Relaxed structures: Pm-3m Ti3AlN(111) on Pm-3m LaB6(111)

1 cell of Ti3AlN(111) on 1 of LaB6(111), with [1-10] along [10-1]; the film is strained by +0.9% and +0.9% in the plane and −0.7% along its normal. The learned potential PET-MAD placed the film on the substrate, for up to three pairs of terminations. DFT then relaxed up to 6 Å on each side of the interface, with the rest of the substrate held and the rest of the film rigid, and the same atoms of each slab alone.

The interface (5 Al, 30 B, 5 La, 5 N and 15 Ti atoms), relaxed in r2SCAN+rVV10:
60
Lattice="5.8659 0 0 -2.9329 5.08 0 0 0 35.84" pbc="T T F"
B 0.809 0.465 6.611
B 5.06 0.463 6.617
B 2.936 4.149 6.613
La -0.007 3.385 7.022
B 2.072 1.197 7.343
B 3.797 1.196 7.344
B 2.934 2.686 7.339
B 2.933 0.692 8.825
B 2.064 2.196 8.822
B 3.8 2.195 8.824
La -2.93 5.074 9.38
B -0.881 2.88 9.8
B 0.879 2.88 9.799
B -0.002 4.404 9.801
B 0 2.37 11.244
B -0.881 3.895 11.244
B 0.881 3.895 11.244
La 2.933 1.693 11.723
B -0.003 1.014 12.205
B -2.056 4.57 12.206
B 2.052 4.571 12.204
B 0.882 0.508 13.635
B 4.978 0.507 13.636
B 2.931 4.055 13.639
La -0.006 3.38 14.236
B 2.05 1.183 14.619
B 3.809 1.18 14.627
B 2.928 2.705 14.627
B 2.919 0.632 16.07
B 2.011 2.207 16.07
B 3.823 2.204 16.081
La 0.005 0.005 16.321
B -0.942 2.841 17.22
B 0.86 2.829 17.174
B -0.052 4.404 17.174
Ti 2.897 1.665 18.306
Al 1.566 4.287 18.901
Ti 0.021 1.649 19.113
Ti -1.488 4.266 19.115
N 1.769 1.018 19.992
Ti 3.326 0.254 21.167
Ti 1.89 2.746 21.162
Ti 0.411 0.231 21.443
Al -1.122 2.732 21.352
N 1.795 4.414 22.41
Al 1.833 1.048 23.629
Ti 0.336 3.572 23.601
Ti 4.717 1.017 23.658
Ti 3.247 3.567 23.662
N -1.12 2.729 24.811
Ti 0.346 1.884 25.984
Ti 3.281 1.884 25.989
Ti -1.117 4.421 25.989
Al 1.815 4.424 25.972
N 1.815 1.037 27.181
Al -1.118 2.73 28.312
Ti 0.358 0.196 28.398
Ti 3.266 0.196 28.4
Ti 1.813 2.714 28.403
N 1.814 4.423 29.243

The strained slab of Pm-3m Ti3AlN(111) alone (5 Al, 5 N and 15 Ti atoms), relaxed in r2SCAN+rVV10:
25
Lattice="5.8659 0 0 -2.9329 5.08 0 0 0 24" pbc="T T F"
Al 1.666 4.338 6.742
Ti 0.198 1.797 6.983
Ti 3.118 1.796 6.978
Ti -1.274 4.351 6.98
N 1.661 0.955 8.074
Al -1.272 2.647 9.189
Ti 0.196 0.106 9.255
Ti 3.133 0.104 9.251
Ti 1.663 2.648 9.254
N 1.666 4.338 10.422
Al 1.664 0.952 11.6
Ti 4.594 0.954 11.591
Ti 0.195 3.492 11.59
Ti 3.133 3.49 11.593
N -1.268 2.644 12.77
Ti 0.198 1.799 13.943
Ti 3.133 1.798 13.949
Ti -1.265 4.335 13.948
Al 1.667 4.339 13.931
N 1.667 0.952 15.14
Al -1.266 2.645 16.272
Ti 0.21 0.111 16.357
Ti 3.118 0.111 16.359
Ti 1.664 2.629 16.362
N 1.666 4.337 17.202

The interface (5 Al, 30 B, 5 La, 5 N and 15 Ti atoms), relaxed in r2SCAN+rVV10:
60
Lattice="5.8659 0 0 -2.9329 5.08 0 0 0 35.84" pbc="T T F"
B 0.809 0.465 6.92
B 5.06 0.463 6.925
B 2.936 4.149 6.922
La -0.007 3.385 7.331
B 2.934 2.686 7.647
B 2.072 1.197 7.652
B 3.797 1.196 7.652
B 2.933 0.692 9.134
B 2.064 2.196 9.131
B 3.8 2.195 9.133
La -2.93 5.074 9.688
B -0.881 2.88 10.108
B 0.879 2.88 10.107
B -0.002 4.404 10.109
B 0 2.37 11.553
B -0.881 3.895 11.553
B 0.881 3.895 11.553
La 2.933 1.693 12.031
B 0.004 1.017 12.512
B -2.053 4.572 12.512
B 2.054 4.568 12.513
B 0.887 0.512 13.944
B 4.982 0.51 13.944
B 2.933 4.057 13.945
La -0.001 3.381 14.491
B 2.055 1.18 14.934
B 3.814 1.185 14.927
B 2.938 2.711 14.935
B 2.94 0.639 16.386
B 2.027 2.216 16.356
B 3.849 2.215 16.387
La 0 0 16.62
B -0.9 2.841 17.526
B 0.915 2.858 17.532
B 0.022 4.439 17.526
Ti 3.198 1.54 18.606
N 1.543 2.497 18.91
Al -1.494 4.249 19.351
Ti -0.037 1.63 19.504
Ti 1.502 4.298 19.503
N 4.143 0.995 20.495
Ti 2.68 0.153 21.674
Ti 4.141 2.682 21.676
Ti 5.629 0.137 21.806
Al 1.236 2.674 21.853
N -1.662 4.348 22.926
Ti 1.279 0.959 24.125
Al 4.211 0.958 24.124
Ti -0.19 3.499 24.121
Ti 2.745 3.497 24.127
N 1.277 2.654 25.296
Ti -0.189 1.808 26.458
Ti 2.745 1.808 26.455
Ti 1.281 4.349 26.457
Al -1.651 4.35 26.47
N 4.211 0.964 27.619
Ti 2.744 0.116 28.746
Ti 5.69 0.116 28.74
Ti 4.214 2.661 28.745
Al 1.284 2.656 28.927

The strained slab of Pm-3m Ti3AlN(111) alone (5 Al, 5 N and 15 Ti atoms), relaxed in r2SCAN+rVV10:
25
Lattice="5.8659 0 0 -2.9329 5.08 0 0 0 24" pbc="T T F"
N 1.256 2.66 6.848
Ti -0.241 1.796 7.631
Ti 2.754 1.796 7.627
Ti 1.256 4.389 7.629
Al -1.677 4.353 7.726
N 4.189 0.966 8.839
Al 1.257 2.659 10.018
Ti 2.726 0.119 10.05
Ti 5.656 0.12 10.05
Ti 4.19 2.657 10.051
N -1.677 4.353 11.227
Ti 1.261 0.965 12.4
Al 4.193 0.965 12.399
Ti -0.208 3.505 12.395
Ti 2.727 3.504 12.401
N 1.259 2.66 13.57
Ti -0.207 1.815 14.732
Ti 2.727 1.815 14.729
Al -1.668 4.357 14.744
Ti 1.263 4.356 14.731
N 4.193 0.97 15.893
Ti 2.726 0.122 17.02
Ti 5.672 0.122 17.014
Ti 4.196 2.667 17.019
Al 1.266 2.663 17.201
